Relaxed structures from a DFT study of the aqueous cleavage of the Si-O bond of Si(CH3)2(OH)-OSiH3 (a cluster model of a low-k organosilicate) by HF; 3 further explicit waters

They can include metastable forms and fragments. Learned potentials proposed many of the starting structures.

The reactants' complex (2 C, 1 F, 17 H, 5 O and 2 Si atoms, singlet), relaxed in B3LYP-D4 in a continuum of water:
27
pbc="F F F"
C 1.185 -1.989 1.536
Si 0.925 -0.874 0.078
C 1.968 -1.281 -1.392
O 1.225 0.708 0.462
O -0.69 -0.961 -0.366
Si -1.99 -1.957 -0.12
F -2.46 2.481 0.436
O -0.505 1.765 2.222
O -1.491 1.49 -1.517
O 1.02 2.474 -1.633
H 2.24 -1.961 1.854
H 0.561 -1.68 2.389
H 0.935 -3.033 1.284
H 1.744 -0.602 -2.231
H 3.039 -1.19 -1.149
H 1.778 -2.315 -1.725
H 0.64 1.126 1.152
H -1.726 -3.294 -0.706
H -2.259 -2.102 1.331
H -3.152 -1.331 -0.79
H -2.052 2.061 -0.426
H -1.24 2.092 1.659
H -0.193 2.543 2.71
H -0.616 1.947 -1.659
H -1.239 0.586 -1.225
H 1.12 3.387 -1.324
H 1.231 1.909 -0.85

The products' complex (2 C, 1 F, 17 H, 5 O and 2 Si atoms, singlet), relaxed in B3LYP-D4 in a continuum of water:
27
pbc="F F F"
C 1.35 -0.321 -2.47
Si 1.016 -1.474 -1.069
C -0.753 -1.925 -0.785
O 1.723 -0.86 0.286
O -1.005 1.791 0.53
Si -1.904 2.259 -0.777
F 1.799 -2.877 -1.408
O 1.646 1.871 0.461
O -1.637 -0.157 2.344
O 0.663 -1.572 2.609
H 0.83 0.636 -2.308
H 2.429 -0.117 -2.562
H 0.994 -0.748 -3.421
H -1.187 -2.385 -1.687
H -1.341 -1.028 -0.538
H -0.848 -2.638 0.049
H 1.8 0.896 0.431
H -3.32 2.023 -0.414
H -1.694 3.698 -1.082
H -1.56 1.465 -1.983
H -0.181 -1.047 2.593
H 2.034 2.169 1.297
H -0.007 1.873 0.507
H -1.438 0.567 1.7
H -1.944 0.295 3.145
H 1.159 -1.241 3.372
H 1.374 -1.152 1.18

An intermediate (2 C, 1 F, 17 H, 5 O and 2 Si atoms, singlet), relaxed in B3LYP-D4 in a continuum of water:
27
pbc="F F F"
C 0.076 -2.442 1.633
Si -0.693 -1.208 0.441
C -0.217 -1.224 -1.374
O -1.792 -0.019 1.015
O 0.656 0.087 0.813
Si 1.423 0.447 2.221
F -2.106 -2.251 0.153
O 1.205 1.431 -3.211
O 0.613 2.026 -0.738
O -1.888 2.353 -0.27
H -0.329 -3.454 1.486
H -0.133 -2.153 2.678
H 1.17 -2.487 1.518
H -0.766 -0.431 -1.91
H -0.486 -2.182 -1.844
H 0.858 -1.045 -1.526
H -2.695 -0.37 1.022
H 2.57 -0.464 2.472
H 0.509 0.368 3.39
H 1.948 1.835 2.126
H 0.686 1.161 -0.114
H 2.074 1.768 -3.483
H 1.268 0.466 -3.308
H 0.842 1.781 -1.693
H -0.379 2.265 -0.684
H -2.484 2.257 -1.028
H -1.931 1.482 0.214

An intermediate (2 C, 1 F, 17 H, 5 O and 2 Si atoms, singlet), relaxed in B3LYP-D4 in a continuum of water:
27
pbc="F F F"
C -2.003 -1.107 -1.551
Si -1.325 0.507 -0.891
C -0.897 1.964 -1.992
O -1.188 0.715 0.905
O 0.353 -0.109 -0.767
Si 1.84 0.569 -0.762
F -2.945 1.146 -0.578
O 0.109 -0.762 2.405
O 0.52 -2.578 0.398
O 2.515 0.369 3.015
H -1.279 -1.617 -2.204
H -2.223 -1.785 -0.708
H -2.943 -0.955 -2.103
H -1.784 2.36 -2.508
H -0.14 1.698 -2.746
H -0.48 2.784 -1.38
H -0.593 0.094 1.553
H 1.858 1.866 -0.034
H 2.787 -0.359 -0.089
H 2.335 0.812 -2.143
H -2.011 0.977 1.35
H 0.3 -1.543 1.829
H 0.991 -0.373 2.637
H 0.427 -1.762 -0.154
H -0.271 -3.104 0.203
H 2.838 0.14 3.901
H 3.208 0.052 2.413
